Relaxed structures from a DFT study of atomic H adsorbed on Co/Si-terminated CoSi(100)

They can include metastable forms and reference structures, such as a clean host or a free molecule. Learned potentials proposed many of the starting structures, and made any amorphous part.

A slab (Co48HSi48), relaxed in rev-vdW-DF2 with the first 48 atoms held:
97
Lattice="12.4992 0 0 -3.1248 9.3744 0 0 0 22.5" pbc="T T F"
Co 0 2.219 6
Co 6.25 2.219 6
Co 3.125 5.344 6
Co 9.374 5.344 6
Co 0 8.469 6
Co 6.25 8.469 6
Si 0.983 0 6.055
Si 7.232 0 6.055
Si 4.107 3.125 6.055
Si 10.357 3.125 6.055
Si 0.983 6.25 6.055
Si 7.232 6.25 6.055
Si 4.687 0.58 6.874
Si 10.937 0.58 6.874
Co 2.468 1.562 6.929
Co 8.718 1.562 6.929
Si 1.562 3.704 6.874
Si 7.812 3.704 6.874
Co -0.657 4.687 6.929
Co 5.593 4.687 6.929
Si -1.562 6.829 6.874
Si 4.687 6.829 6.874
Co 2.468 7.812 6.929
Co 8.718 7.812 6.929
Co 4.687 2.468 8.21
Co 10.937 2.468 8.21
Co 1.562 5.593 8.21
Co 7.812 5.593 8.21
Co -1.562 8.718 8.21
Co 4.687 8.718 8.21
Si 0.58 1.562 8.264
Si 6.829 1.562 8.264
Si 3.704 4.687 8.264
Si 9.954 4.687 8.264
Si 0.58 7.812 8.264
Si 6.829 7.812 8.264
Co 5.344 0 9.139
Co 11.594 0 9.139
Si 3.125 0.983 9.084
Si 9.374 0.983 9.084
Co 2.219 3.125 9.139
Co 8.469 3.125 9.139
Si 0 4.107 9.084
Si 6.25 4.107 9.084
Co -0.906 6.25 9.139
Co 5.344 6.25 9.139
Si 3.125 7.232 9.084
Si 9.374 7.232 9.084
Co 0.01 2.216 10.429
Co 6.262 2.216 10.417
Co 3.137 5.339 10.429
Co 9.39 5.344 10.424
Co 0.013 8.468 10.427
Co 6.263 8.466 10.423
Si 0.984 0.002 10.495
Si 4.111 3.12 10.501
Si 10.356 3.125 10.493
Si 0.982 6.249 10.492
Si 7.236 6.249 10.482
Si 4.11 9.371 10.491
Si 4.697 0.576 11.304
Si 10.934 0.572 11.311
Co 2.495 1.538 11.315
Co 8.731 1.544 11.312
Si 1.567 3.694 11.304
Si 7.82 3.691 11.31
Co -0.643 4.662 11.313
Co 5.61 4.659 11.311
Si -1.557 6.823 11.306
Si 4.699 6.811 11.306
Co 2.487 7.785 11.311
Co 8.732 7.793 11.306
Co 4.771 2.503 12.638
Co 10.965 2.494 12.615
Co 1.606 5.614 12.609
Co 7.855 5.618 12.585
Co -1.516 8.745 12.613
Co 4.74 8.721 12.607
Si 0.601 1.549 12.832
Si 6.88 1.514 12.825
Si 3.727 4.672 12.838
Si 9.975 4.666 12.843
Si 0.608 7.796 12.84
Si 6.862 7.791 12.844
Co 2.21 3.072 13.409
Co -0.918 6.201 13.409
Co 5.354 6.178 13.425
Co 2.219 9.319 13.401
Co 8.455 9.327 13.412
Si 3.235 0.952 13.474
Si 9.458 0.95 13.509
Co 8.453 3.049 13.467
Si 0.091 4.072 13.473
Si 6.374 4.075 13.491
Si 3.225 7.187 13.472
Si 9.465 7.198 13.47
H 7.594 3.375 14.729

A slab (Co48HSi48), relaxed in rev-vdW-DF2 with the first 48 atoms held:
97
Lattice="12.4992 0 0 -3.1248 9.3744 0 0 0 22.5" pbc="T T F"
Co 0 2.219 6
Co 6.25 2.219 6
Co 3.125 5.344 6
Co 9.374 5.344 6
Co 0 8.469 6
Co 6.25 8.469 6
Si 0.983 0 6.055
Si 7.232 0 6.055
Si 4.107 3.125 6.055
Si 10.357 3.125 6.055
Si 0.983 6.25 6.055
Si 7.232 6.25 6.055
Si 4.687 0.58 6.874
Si 10.937 0.58 6.874
Co 2.468 1.562 6.929
Co 8.718 1.562 6.929
Si 1.562 3.704 6.874
Si 7.812 3.704 6.874
Co -0.657 4.687 6.929
Co 5.593 4.687 6.929
Si -1.562 6.829 6.874
Si 4.687 6.829 6.874
Co 2.468 7.812 6.929
Co 8.718 7.812 6.929
Co 4.687 2.468 8.21
Co 10.937 2.468 8.21
Co 1.562 5.593 8.21
Co 7.812 5.593 8.21
Co -1.562 8.718 8.21
Co 4.687 8.718 8.21
Si 0.58 1.562 8.264
Si 6.829 1.562 8.264
Si 3.704 4.687 8.264
Si 9.954 4.687 8.264
Si 0.58 7.812 8.264
Si 6.829 7.812 8.264
Co 5.344 0 9.139
Co 11.594 0 9.139
Si 3.125 0.983 9.084
Si 9.374 0.983 9.084
Co 2.219 3.125 9.139
Co 8.469 3.125 9.139
Si 0 4.107 9.084
Si 6.25 4.107 9.084
Co -0.906 6.25 9.139
Co 5.344 6.25 9.139
Si 3.125 7.232 9.084
Si 9.374 7.232 9.084
Co 0.01 2.215 10.426
Co 6.264 2.216 10.43
Co 3.13 5.341 10.421
Co 9.388 5.341 10.423
Co 0.014 8.468 10.429
Co 6.263 8.464 10.423
Si 0.984 0 10.494
Si 4.112 3.123 10.493
Si 10.357 3.123 10.493
Si 7.233 6.249 10.489
Si 0.981 6.252 10.494
Si 4.11 9.368 10.491
Si 4.698 0.574 11.309
Si 10.942 0.57 11.304
Co 2.489 1.537 11.311
Co 8.735 1.533 11.311
Si 1.564 3.695 11.299
Si 7.821 3.692 11.301
Co -0.641 4.661 11.311
Co 5.607 4.671 11.327
Si -1.557 6.82 11.304
Si 4.693 6.814 11.305
Co 2.487 7.787 11.318
Co 8.735 7.787 11.31
Co 4.741 2.507 12.621
Co 10.979 2.489 12.613
Co 1.605 5.619 12.611
Co 7.856 5.611 12.596
Co -1.515 8.742 12.611
Co 4.729 8.72 12.606
Si 0.606 1.545 12.84
Si 6.862 1.538 12.833
Si 3.716 4.679 12.798
Si 9.977 4.669 12.839
Si 0.609 7.796 12.842
Si 6.85 7.783 12.829
Co 2.212 3.074 13.398
Co 8.449 3.078 13.414
Co -0.915 6.198 13.407
Co 2.216 9.323 13.418
Co 8.454 9.32 13.41
Si 9.463 0.944 13.47
Si 3.227 0.957 13.473
Si 0.098 4.069 13.469
Si 6.344 4.084 13.508
Co 5.322 6.194 13.486
Si 3.217 7.197 13.498
Si 9.472 7.194 13.469
H 5.57 5.095 14.671

A slab (Co48HSi48), relaxed in rev-vdW-DF2 with the first 48 atoms held:
97
Lattice="12.4992 0 0 -3.1248 9.3744 0 0 0 22.5" pbc="T T F"
Co 0 2.219 6
Co 6.25 2.219 6
Co 3.125 5.344 6
Co 9.374 5.344 6
Co 0 8.469 6
Co 6.25 8.469 6
Si 0.983 0 6.055
Si 7.232 0 6.055
Si 4.107 3.125 6.055
Si 10.357 3.125 6.055
Si 0.983 6.25 6.055
Si 7.232 6.25 6.055
Si 4.687 0.58 6.874
Si 10.937 0.58 6.874
Co 2.468 1.562 6.929
Co 8.718 1.562 6.929
Si 1.562 3.704 6.874
Si 7.812 3.704 6.874
Co -0.657 4.687 6.929
Co 5.593 4.687 6.929
Si -1.562 6.829 6.874
Si 4.687 6.829 6.874
Co 2.468 7.812 6.929
Co 8.718 7.812 6.929
Co 4.687 2.468 8.21
Co 10.937 2.468 8.21
Co 1.562 5.593 8.21
Co 7.812 5.593 8.21
Co -1.562 8.718 8.21
Co 4.687 8.718 8.21
Si 0.58 1.562 8.264
Si 6.829 1.562 8.264
Si 3.704 4.687 8.264
Si 9.954 4.687 8.264
Si 0.58 7.812 8.264
Si 6.829 7.812 8.264
Co 5.344 0 9.139
Co 11.594 0 9.139
Si 3.125 0.983 9.084
Si 9.374 0.983 9.084
Co 2.219 3.125 9.139
Co 8.469 3.125 9.139
Si 0 4.107 9.084
Si 6.25 4.107 9.084
Co -0.906 6.25 9.139
Co 5.344 6.25 9.139
Si 3.125 7.232 9.084
Si 9.374 7.232 9.084
Co 0.013 2.217 10.423
Co 6.262 2.218 10.427
Co 3.134 5.341 10.429
Co 9.386 5.341 10.417
Co 0.015 8.468 10.424
Co 6.262 8.464 10.428
Si 0.987 -0.001 10.482
Si 7.232 -0.001 10.492
Si 4.108 3.127 10.495
Si 10.36 3.121 10.491
Si 0.981 6.25 10.493
Si 7.236 6.244 10.501
Si 4.692 0.573 11.305
Si 10.948 0.562 11.306
Co 2.482 1.544 11.306
Co 8.737 1.535 11.311
Si 1.559 3.697 11.311
Si 7.822 3.701 11.304
Co -0.644 4.669 11.312
Co 5.619 4.662 11.314
Si -1.555 6.816 11.31
Si 4.692 6.819 11.304
Co 2.482 7.786 11.313
Co 8.734 7.783 11.31
Co 4.734 2.495 12.613
Co 10.989 2.472 12.607
Co 1.59 5.619 12.615
Co 7.895 5.628 12.638
Co -1.52 8.743 12.586
Co 4.73 8.739 12.609
Si 0.613 1.541 12.844
Si 6.857 1.545 12.839
Si 10.004 4.639 12.826
Si 3.726 4.673 12.832
Si 0.6 7.79 12.843
Si 6.851 7.796 12.838
Co 2.205 3.077 13.411
Co 8.467 3.068 13.401
Co 5.334 6.196 13.408
Co 2.206 9.325 13.409
Co 8.478 9.303 13.424
Si 3.215 0.948 13.47
Si 9.474 0.937 13.472
Si 0.084 4.075 13.509
Si 6.359 4.076 13.474
Co -0.922 6.173 13.467
Si 3.216 7.197 13.473
Si 9.499 7.199 13.49
H -1.764 6.505 14.736

A slab (Co48HSi48), relaxed in rev-vdW-DF2 with the first 48 atoms held:
97
Lattice="12.4992 0 0 -3.1248 9.3744 0 0 0 22.5" pbc="T T F"
Co 0 2.219 6
Co 6.25 2.219 6
Co 3.125 5.344 6
Co 9.374 5.344 6
Co 0 8.469 6
Co 6.25 8.469 6
Si 0.983 0 6.055
Si 7.232 0 6.055
Si 4.107 3.125 6.055
Si 10.357 3.125 6.055
Si 0.983 6.25 6.055
Si 7.232 6.25 6.055
Si 4.687 0.58 6.874
Si 10.937 0.58 6.874
Co 2.468 1.562 6.929
Co 8.718 1.562 6.929
Si 1.562 3.704 6.874
Si 7.812 3.704 6.874
Co -0.657 4.687 6.929
Co 5.593 4.687 6.929
Si -1.562 6.829 6.874
Si 4.687 6.829 6.874
Co 2.468 7.812 6.929
Co 8.718 7.812 6.929
Co 4.687 2.468 8.21
Co 10.937 2.468 8.21
Co 1.562 5.593 8.21
Co 7.812 5.593 8.21
Co -1.562 8.718 8.21
Co 4.687 8.718 8.21
Si 0.58 1.562 8.264
Si 6.829 1.562 8.264
Si 3.704 4.687 8.264
Si 9.954 4.687 8.264
Si 0.58 7.812 8.264
Si 6.829 7.812 8.264
Co 5.344 0 9.139
Co 11.594 0 9.139
Si 3.125 0.983 9.084
Si 9.374 0.983 9.084
Co 2.219 3.125 9.139
Co 8.469 3.125 9.139
Si 0 4.107 9.084
Si 6.25 4.107 9.084
Co -0.906 6.25 9.139
Co 5.344 6.25 9.139
Si 3.125 7.232 9.084
Si 9.374 7.232 9.084
Co 0.012 2.217 10.428
Co 6.259 2.223 10.427
Co 3.136 5.341 10.418
Co 9.386 5.341 10.427
Co 0.013 8.463 10.429
Co 6.267 8.47 10.421
Si 7.235 -0.001 10.483
Si 4.109 3.125 10.497
Si 10.358 3.124 10.495
Si 0.986 6.243 10.498
Si 7.231 6.251 10.493
Si -2.142 9.372 10.493
Si 4.697 0.562 11.307
Si 10.943 0.568 11.307
Co 2.486 1.533 11.312
Co 8.732 1.538 11.308
Si 1.574 3.697 11.305
Si 7.813 3.691 11.312
Co -0.634 4.66 11.315
Co 5.605 4.673 11.325
Si -1.556 6.816 11.306
Si 4.704 6.822 11.3
Co 2.486 7.781 11.312
Co 8.731 7.786 11.312
Co 4.738 2.474 12.613
Co 10.982 2.49 12.613
Co 1.632 5.618 12.629
Co 7.855 5.61 12.604
Co -1.518 8.735 12.609
Co 4.732 8.74 12.588
Si 0.606 1.541 12.841
Si 6.86 1.541 12.845
Si 9.979 4.667 12.836
Si 0.605 7.789 12.837
Si 3.75 4.653 12.862
Si 6.849 7.776 12.871
Co 2.218 3.066 13.403
Co 8.456 3.07 13.416
Co -0.914 6.193 13.413
Co 2.228 9.299 13.42
Co 8.454 9.319 13.412
Si 3.226 0.936 13.471
Si 9.468 0.938 13.469
Si 0.106 4.07 13.473
Si 6.341 4.084 13.518
Co 5.354 6.15 13.468
Si 3.261 7.186 13.467
Si 9.464 7.193 13.472
H 5.246 6.412 14.943

A slab (Co48HSi48), relaxed in rev-vdW-DF2 with the first 48 atoms held:
97
Lattice="12.4992 0 0 -3.1248 9.3744 0 0 0 22.5" pbc="T T F"
Co 0 2.219 6
Co 6.25 2.219 6
Co 3.125 5.344 6
Co 9.374 5.344 6
Co 0 8.469 6
Co 6.25 8.469 6
Si 0.983 0 6.055
Si 7.232 0 6.055
Si 4.107 3.125 6.055
Si 10.357 3.125 6.055
Si 0.983 6.25 6.055
Si 7.232 6.25 6.055
Si 4.687 0.58 6.874
Si 10.937 0.58 6.874
Co 2.468 1.562 6.929
Co 8.718 1.562 6.929
Si 1.562 3.704 6.874
Si 7.812 3.704 6.874
Co -0.657 4.687 6.929
Co 5.593 4.687 6.929
Si -1.562 6.829 6.874
Si 4.687 6.829 6.874
Co 2.468 7.812 6.929
Co 8.718 7.812 6.929
Co 4.687 2.468 8.21
Co 10.937 2.468 8.21
Co 1.562 5.593 8.21
Co 7.812 5.593 8.21
Co -1.562 8.718 8.21
Co 4.687 8.718 8.21
Si 0.58 1.562 8.264
Si 6.829 1.562 8.264
Si 3.704 4.687 8.264
Si 9.954 4.687 8.264
Si 0.58 7.812 8.264
Si 6.829 7.812 8.264
Co 5.344 0 9.139
Co 11.594 0 9.139
Si 3.125 0.983 9.084
Si 9.374 0.983 9.084
Co 2.219 3.125 9.139
Co 8.469 3.125 9.139
Si 0 4.107 9.084
Si 6.25 4.107 9.084
Co -0.906 6.25 9.139
Co 5.344 6.25 9.139
Si 3.125 7.232 9.084
Si 9.374 7.232 9.084
Co 0.002 2.214 10.434
Co 6.262 2.216 10.425
Co 3.135 5.338 10.424
Co 9.386 5.343 10.424
Co 0.012 8.471 10.422
Co 6.264 8.467 10.427
Si 0.983 0.005 10.496
Si 4.107 3.122 10.495
Si 10.356 3.118 10.505
Si 0.982 6.25 10.492
Si 7.232 6.252 10.488
Si 4.106 9.371 10.491
Si 4.695 0.572 11.302
Si 10.945 0.574 11.309
Co 2.486 1.54 11.315
Co 8.737 1.531 11.309
Si 1.563 3.695 11.305
Si 7.821 3.69 11.298
Co -0.648 4.663 11.321
Co 5.614 4.655 11.314
Si -1.55 6.839 11.292
Si 4.692 6.811 11.301
Co 2.483 7.786 11.308
Co 8.738 7.788 11.309
Co 4.745 2.49 12.615
Co 1.615 5.621 12.604
Co 7.849 5.608 12.601
Co -1.512 8.748 12.615
Co 4.729 8.724 12.6
Co 10.98 2.494 12.662
Si 6.877 1.556 12.85
Si 3.733 4.669 12.833
Si 9.97 4.759 12.797
Si 6.864 7.777 12.836
Si 0.611 1.544 12.851
Si 0.62 7.807 12.851
Co 2.215 3.078 13.408
Co 8.519 3.077 13.405
Co -0.911 6.218 13.396
Co 5.337 6.189 13.405
Co 2.226 9.333 13.399
Co 8.447 9.325 13.416
Si 9.445 0.881 13.459
Si 3.23 0.953 13.478
Si 0.112 4.096 13.484
Si 6.357 4.062 13.479
Si 3.219 7.196 13.475
Si 9.473 7.216 13.486
H 10.086 3.143 13.942
